Relaxed surfaces of Ga2Zn2O5 (P63/mmc)

Miller indices refer to the conventional cell with roughly a = 3.1 Å, c = 22.4 Å. A slab's termination, or an adsorbate's site, needn't be the most stable one. Unless it was free, the lattice is the bulk crystal's, which may come from another functional.

A (10-10) slab (16 Ga, 40 O and 16 Zn atoms), relaxed in r2SCAN:
72
Lattice="3.1773 0 0 0 22.4103 0 0 0 24.0292" pbc="T T F"
O 0 16.808 6.63
Zn 0 13.79 7.126
Zn 0 19.826 7.126
O 0 11.892 7.266
O 0 21.723 7.266
Ga 1.589 16.808 7.443
O 1.589 3.785 7.731
O 1.589 7.421 7.731
O 1.589 14.639 7.656
O 1.589 18.977 7.656
Ga 1.589 5.603 7.996
Ga 1.589 0.022 8.2
Ga 1.589 11.183 8.2
Zn 0 3.125 8.705
Zn 0 8.08 8.705
O 0 1.119 9
O 0 5.603 8.989
O 0 10.086 9
O 1.589 16.808 9.371
Zn 1.589 14.131 9.614
Zn 1.589 19.484 9.614
O 1.589 12.144 9.85
O 1.589 21.471 9.85
Ga 0 16.808 10.349
O 0 14.809 10.485
O 0 18.806 10.485
Ga 0 0.087 10.735
O 0 3.615 10.705
O 0 7.59 10.705
Ga 0 11.118 10.735
Ga 0 5.603 10.827
O 1.589 0.992 11.623
Zn 1.589 2.977 11.639
Zn 1.589 8.228 11.639
O 1.589 10.213 11.623
O 1.589 5.603 11.803
O 0 16.808 12.226
O 0 12.197 12.407
Zn 0 14.183 12.39
Zn 0 19.433 12.39
O 0 21.419 12.407
Ga 1.589 16.808 13.202
Ga 1.589 11.292 13.294
O 1.589 14.82 13.324
O 1.589 18.795 13.324
Ga 1.589 22.323 13.294
O 1.589 3.604 13.545
O 1.589 7.601 13.545
Ga 1.589 5.603 13.68
O 0 0.939 14.179
O 0 10.266 14.179
Zn 0 2.926 14.415
Zn 0 8.279 14.415
O 0 5.603 14.658
O 1.589 12.325 15.03
O 1.589 16.808 15.041
O 1.589 21.291 15.03
Zn 1.589 14.33 15.324
Zn 1.589 19.285 15.324
Ga 0 11.227 15.829
Ga 0 22.389 15.829
Ga 0 16.808 16.033
O 0 14.99 16.298
O 0 18.626 16.298
O 0 3.433 16.373
O 0 7.772 16.373
Ga 0 5.603 16.587
O 1.589 0.687 16.763
O 1.589 10.518 16.763
Zn 1.589 2.585 16.903
Zn 1.589 8.62 16.903
O 1.589 5.603 17.399

A (21-30) slab (40 Ga, 100 O and 40 Zn atoms), relaxed in r2SCAN:
180
Lattice="8.4063 0 0 0 22.4103 0 0 0 23.9934" pbc="T T F"
O 0.527 16.808 6.708
O 2.313 3.757 7.041
O 2.313 7.448 7.041
Zn 0.9 14.025 7.129
O 2.561 14.93 7.108
O 2.561 18.686 7.108
Zn 0.9 19.59 7.129
Ga 2.253 16.808 7.224
Ga 2.563 5.603 7.279
O 0.762 12.084 7.296
O 0.762 21.532 7.296
O 4.366 5.603 7.529
Zn 3.863 2.928 7.758
Zn 3.863 8.277 7.758
O 5.955 16.808 7.777
Ga 2.267 0.064 7.889
O 3.871 0.985 7.857
O 3.871 10.22 7.857
Ga 2.267 11.141 7.889
Ga 7.734 16.808 8.048
O 7.681 3.779 8.107
O 7.681 7.426 8.107
O 6.155 12.077 8.234
Zn 6.124 13.976 8.215
O 7.871 14.705 8.203
O 7.871 18.911 8.203
Zn 6.124 19.64 8.215
O 6.155 21.538 8.234
Ga 7.778 5.603 8.34
Zn 1.08 3.141 8.5
Zn 1.08 8.064 8.5
O 1.236 5.603 8.675
Ga 7.851 11.324 8.675
Ga 7.851 22.291 8.675
O 1.052 1.104 8.923
O 1.052 10.101 8.923
Zn 3.024 14.247 8.93
Zn 3.024 19.369 8.93
O 3.008 16.808 8.982
O 2.98 12.252 9.248
Ga 4.862 16.808 9.203
O 2.98 21.363 9.248
O 4.773 3.55 9.325
Ga 4.8 5.603 9.283
O 4.773 7.656 9.325
O 4.841 14.768 9.343
O 4.841 18.847 9.343
Ga 4.851 0.05 9.407
Ga 4.851 11.155 9.407
Zn 6.646 3.019 9.609
Zn 6.646 8.186 9.609
O 6.637 1.035 9.838
O 6.576 5.603 9.793
O 6.637 10.17 9.838
O 8.339 16.808 9.915
Zn 0.009 14.198 10.068
Zn 0.009 19.417 10.068
O 0.033 12.211 10.262
O 0.033 21.405 10.262
O 1.797 3.603 10.35
Ga 1.84 5.603 10.422
O 1.797 7.603 10.35
O 1.815 14.824 10.394
Ga 1.763 16.808 10.361
O 1.815 18.791 10.394
Ga 1.818 0.004 10.6
Ga 1.818 11.202 10.6
O 3.611 0.96 10.817
Zn 3.601 2.945 10.786
O 3.663 5.603 10.794
Zn 3.601 8.26 10.786
O 3.611 10.245 10.817
O 5.359 16.808 11.024
O 5.414 12.161 11.131
O 5.414 21.455 11.131
Zn 5.367 14.14 11.155
Zn 5.367 19.476 11.155
O 7.217 3.606 11.442
O 7.217 7.599 11.442
Ga 7.181 16.808 11.404
Ga 7.171 0.026 11.539
Ga 7.216 5.603 11.527
Ga 7.171 11.179 11.539
O 7.198 14.817 11.454
O 7.198 18.799 11.454
O 0.608 0.995 11.827
Zn 0.631 2.977 11.804
Zn 0.631 8.228 11.804
O 0.608 10.21 11.827
O 0.65 5.603 11.854
O 2.352 16.808 12.139
O 2.394 12.2 12.167
Zn 2.372 14.182 12.189
Zn 2.372 19.433 12.189
O 2.394 21.415 12.167
O 4.21 3.611 12.539
O 4.21 7.594 12.539
Ga 4.237 11.231 12.454
Ga 4.193 16.808 12.466
Ga 4.237 22.385 12.454
Ga 4.228 5.603 12.589
O 4.192 14.811 12.551
O 4.192 18.804 12.551
Zn 6.042 2.935 12.839
Zn 6.042 8.271 12.839
O 5.995 0.956 12.862
O 5.995 10.25 12.862
O 6.049 5.603 12.969
O 7.797 12.165 13.176
Zn 7.808 14.15 13.208
O 7.745 16.808 13.2
Zn 7.808 19.465 13.208
O 7.797 21.45 13.176
Ga 1.184 11.209 13.393
Ga 1.184 22.407 13.393
O 1.187 3.619 13.6
Ga 1.24 5.603 13.632
O 1.187 7.586 13.6
O 1.205 14.808 13.643
Ga 1.162 16.808 13.571
O 1.205 18.808 13.643
O 2.969 1.005 13.731
O 2.969 10.2 13.731
Zn 2.994 2.993 13.926
Zn 2.994 8.212 13.926
O 3.07 5.603 14.078
O 4.772 12.24 14.155
O 4.833 16.808 14.2
O 4.772 21.375 14.155
Zn 4.762 14.225 14.384
Zn 4.762 19.391 14.384
O 6.567 3.563 14.65
O 6.567 7.642 14.65
Ga 6.557 11.255 14.586
Ga 6.557 22.361 14.586
O 0.022 1.047 14.745
O 0.022 10.158 14.745
O 6.635 14.755 14.669
Ga 6.609 16.808 14.711
O 6.635 18.861 14.669
Ga 6.547 5.603 14.79
O 8.401 5.603 15.012
Zn 8.385 3.041 15.064
Zn 8.385 8.164 15.064
O 1.95 12.31 15.071
O 1.95 21.306 15.071
Ga 3.558 0.119 15.319
Ga 3.558 11.086 15.319
O 1.766 16.808 15.318
Zn 1.922 14.346 15.493
Zn 1.922 19.269 15.493
Ga 3.631 16.808 15.653
O 5.253 0.872 15.76
Zn 5.284 2.771 15.778
O 3.538 3.5 15.791
O 3.538 7.706 15.791
Zn 5.284 8.435 15.778
O 5.253 10.333 15.76
Ga 3.674 5.603 15.946
O 3.727 14.985 15.886
O 3.727 18.631 15.886
Ga 0.735 11.269 16.105
O 7.537 12.19 16.136
O 7.537 21.425 16.136
Ga 0.735 22.346 16.105
O 5.454 5.603 16.216
Zn 7.545 14.133 16.236
Zn 7.545 19.482 16.236
O 7.043 16.808 16.464
O 2.24 0.879 16.697
O 2.24 10.326 16.697
Ga 0.44 16.808 16.715
Ga 0.749 5.603 16.769
Zn 2.102 2.82 16.864
O 0.442 3.725 16.885
O 0.442 7.481 16.885
Zn 2.102 8.385 16.864
O 0.689 14.963 16.952
O 0.689 18.653 16.952
O 2.475 5.603 17.286

A (11-20) slab (28 Ga, 70 O and 28 Zn atoms), relaxed in r2SCAN:
126
Lattice="5.5032 0 0 0 22.4103 0 0 0 23.4718" pbc="T T F"
O 2.601 3.741 6.72
O 4.684 5.603 6.746
O 2.601 7.464 6.72
O 2.902 14.946 6.72
O 0.819 16.808 6.746
O 2.902 18.669 6.72
Ga 2.872 5.603 6.884
Ga 2.632 16.808 6.884
Zn 4.254 2.875 7.086
Zn 4.254 8.33 7.086
Zn 1.249 14.081 7.086
Zn 1.249 19.535 7.086
O 4.322 0.939 7.218
O 4.322 10.266 7.218
O 1.182 12.145 7.218
O 1.182 21.471 7.218
Ga 2.752 0 7.536
Ga 2.752 11.205 7.536
Zn 1.79 3.069 8.421
Ga 5.469 5.603 8.37
Zn 1.79 8.136 8.421
Zn 3.713 14.274 8.421
Ga 0.034 16.808 8.37
Zn 3.713 19.341 8.421
O 5.417 3.557 8.453
O 1.823 5.603 8.504
O 5.417 7.649 8.453
O 0.086 14.762 8.453
O 3.68 16.808 8.504
O 0.086 18.854 8.453
Ga 0 0 8.639
Ga 0 11.205 8.639
O 1.775 1.072 8.766
O 1.775 10.133 8.766
O 3.729 12.277 8.766
O 3.729 21.339 8.766
Zn 4.587 2.935 10.134
O 2.737 3.61 10.088
Ga 2.767 5.603 10.103
O 4.636 5.603 10.078
O 2.737 7.595 10.088
Zn 4.587 8.27 10.134
Zn 0.916 14.141 10.134
O 2.766 14.815 10.088
O 0.867 16.808 10.078
Ga 2.736 16.808 10.103
O 2.766 18.8 10.088
Zn 0.916 19.475 10.134
O 4.577 0.956 10.212
O 4.577 10.249 10.212
O 0.926 12.162 10.212
O 0.926 21.454 10.212
Ga 2.752 0 10.291
Ga 2.752 11.205 10.291
Ga 0 0 11.736
O 1.852 0.996 11.736
Zn 1.858 2.977 11.736
O 5.495 3.609 11.736
Ga 0.005 5.603 11.736
O 1.87 5.603 11.736
O 5.495 7.596 11.736
Zn 1.858 8.229 11.736
O 1.852 10.209 11.736
Ga 0 11.205 11.736
O 3.651 12.201 11.736
Zn 3.645 14.182 11.736
O 0.008 14.814 11.736
O 3.634 16.808 11.736
Ga 5.498 16.808 11.736
O 0.008 18.801 11.736
Zn 3.645 19.434 11.736
O 3.651 21.414 11.736
Ga 2.752 0 13.181
Ga 2.752 11.205 13.181
O 4.577 0.956 13.26
Zn 4.587 2.935 13.338
Zn 4.587 8.27 13.338
O 4.577 10.249 13.26
O 0.926 12.162 13.26
Zn 0.916 14.141 13.338
Zn 0.916 19.475 13.338
O 0.926 21.454 13.26
O 2.737 3.61 13.384
Ga 2.767 5.603 13.369
O 4.636 5.603 13.394
O 2.737 7.595 13.384
O 2.766 14.815 13.384
O 0.867 16.808 13.394
Ga 2.736 16.808 13.369
O 2.766 18.8 13.384
O 1.775 1.072 14.706
O 1.775 10.133 14.706
O 3.729 12.277 14.706
O 3.729 21.339 14.706
Ga 0 0 14.833
Ga 0 11.205 14.833
O 5.417 3.557 15.019
O 1.823 5.603 14.967
O 5.417 7.649 15.019
O 0.086 14.762 15.019
O 3.68 16.808 14.967
O 0.086 18.854 15.019
Zn 1.79 3.069 15.051
Ga 5.469 5.603 15.102
Zn 1.79 8.136 15.051
Zn 3.713 14.274 15.051
Ga 0.034 16.808 15.102
Zn 3.713 19.341 15.051
Ga 2.752 0 15.935
Ga 2.752 11.205 15.935
O 4.322 0.939 16.254
O 4.322 10.266 16.254
O 1.182 12.145 16.254
O 1.182 21.471 16.254
Zn 4.254 2.875 16.386
Zn 4.254 8.33 16.386
Zn 1.249 14.081 16.386
Zn 1.249 19.535 16.386
Ga 2.872 5.603 16.588
Ga 2.632 16.808 16.588
O 4.684 5.603 16.726
O 0.819 16.808 16.726
O 2.601 3.741 16.752
O 2.601 7.464 16.752
O 2.902 14.946 16.752
O 2.902 18.669 16.752

A (11-21) slab (28 Ga, 70 O and 28 Zn atoms), relaxed in r2SCAN with the first 47 atoms held:
126
Lattice="5.5032 0 0 2.7516 22.4666 0 0 0 24.8936" pbc="T T F"
Zn 1.834 2.46 10.413
O 5.503 3.144 10.461
O 1.834 5.139 10.603
Ga 5.503 5.139 10.603
O 5.503 7.135 10.744
Zn 1.834 7.819 10.793
O 1.834 9.78 10.932
Ga 5.503 10.728 10.999
O 3.669 11.676 11.066
Zn 3.669 13.637 11.205
O 5.503 14.321 11.254
O 3.669 16.316 11.395
Ga 5.503 16.316 11.395
O 5.503 18.312 11.536
Zn 3.669 18.996 11.585
O 3.669 20.957 11.724
Ga 5.503 21.905 11.791
O 4.586 0.386 11.858
Zn 4.586 2.347 11.997
O 2.752 3.031 12.046
Ga 2.752 5.027 12.187
O 4.586 5.027 12.187
O 2.752 7.022 12.329
Zn 4.586 7.706 12.377
O 4.586 9.668 12.516
Ga 2.752 10.615 12.583
O 6.42 11.563 12.651
Zn 6.42 13.524 12.79
O 2.752 14.208 12.838
Ga 2.752 16.204 12.98
O 6.42 16.204 12.98
O 2.752 18.2 13.121
Zn 6.42 18.884 13.17
O 6.42 20.845 13.309
O 1.834 0.274 13.443
Ga 2.752 21.793 13.376
Zn 1.834 2.235 13.582
O 5.503 2.919 13.631
O 1.834 4.915 13.772
Ga 5.503 4.915 13.772
O 5.503 6.91 13.913
Zn 1.834 7.594 13.962
O 1.834 9.555 14.101
Ga 5.503 10.503 14.168
O 3.669 11.451 14.235
Zn 3.669 13.412 14.374
O 5.503 14.096 14.423
O 5.363 3.561 7.115
O 1.9 5.565 7.285
O 5.29 7.255 7.324
O 6.592 21.472 7.262
O 1.497 0.701 7.378
Zn 1.468 2.587 7.398
Ga 5.587 5.39 7.384
Ga 8.183 22.213 7.622
Zn 1.537 7.94 7.712
O 5.601 14.691 7.87
O 1.574 9.931 7.978
O 3.926 11.821 8.077
O 3.547 16.659 8.06
Zn 3.985 13.744 8.169
Ga 5.369 16.529 8.184
O 5.642 18.367 8.188
Ga 5.514 10.868 8.302
Zn 3.889 19.072 8.495
O 3.726 21.011 8.743
Ga 5.492 22.1 8.656
Zn 4.538 2.718 8.761
O 2.654 3.263 8.772
Ga 2.695 5.264 8.886
O 4.611 0.756 9.049
O 4.556 5.278 9.021
O 2.682 7.312 9.125
Zn 4.561 7.756 9.099
Ga 2.749 10.788 9.429
O 4.545 9.751 9.511
Zn 6.458 13.938 9.518
O 6.459 11.894 9.621
O 2.85 14.402 9.579
Ga 2.769 16.462 9.681
O 6.422 16.332 9.803
Zn 6.435 19.097 9.845
O 2.764 18.424 9.95
O 6.42 21.011 10.233
O 1.856 0.496 10.346
Ga 2.746 22.02 10.355
Ga 5.54 16.142 14.6
O 3.639 16.13 14.69
O 3.677 20.678 14.677
Zn 3.69 18.718 14.759
O 4.523 0.301 14.902
O 5.574 18.079 14.872
Ga 5.471 21.7 14.907
Zn 4.526 2.279 15.258
O 2.627 2.782 15.357
O 4.552 4.794 15.365
Ga 2.684 4.789 15.478
O 2.693 6.839 15.528
O 4.543 9.288 15.49
Zn 4.571 7.248 15.618
Ga 2.768 10.241 15.698
O 6.44 11.392 15.74
Zn 6.422 13.328 16.003
Ga 2.667 21.512 16.074
O 2.865 13.719 16.196
O 6.559 15.915 16.161
Ga 2.841 15.579 16.263
O 6.503 20.711 16.277
Zn 6.52 18.753 16.533
O 4.223 22.462 16.462
Zn 1.442 1.886 16.592
O 2.938 18.781 16.589
Ga 5.539 10.123 16.87
O 5.362 2.843 17.032
Ga 5.569 4.689 17.004
Zn 1.56 7.165 17.045
O 1.609 9.197 17.039
O 1.886 4.906 17.116
O 5.263 6.524 17.335
O 3.963 11.015 17.312
Zn 4.104 12.867 17.449
O 5.63 13.943 17.786
Ga 5.543 15.793 17.765
O 3.689 16.059 17.768
Zn 4.067 18.06 17.779
O 5.838 17.599 18.172
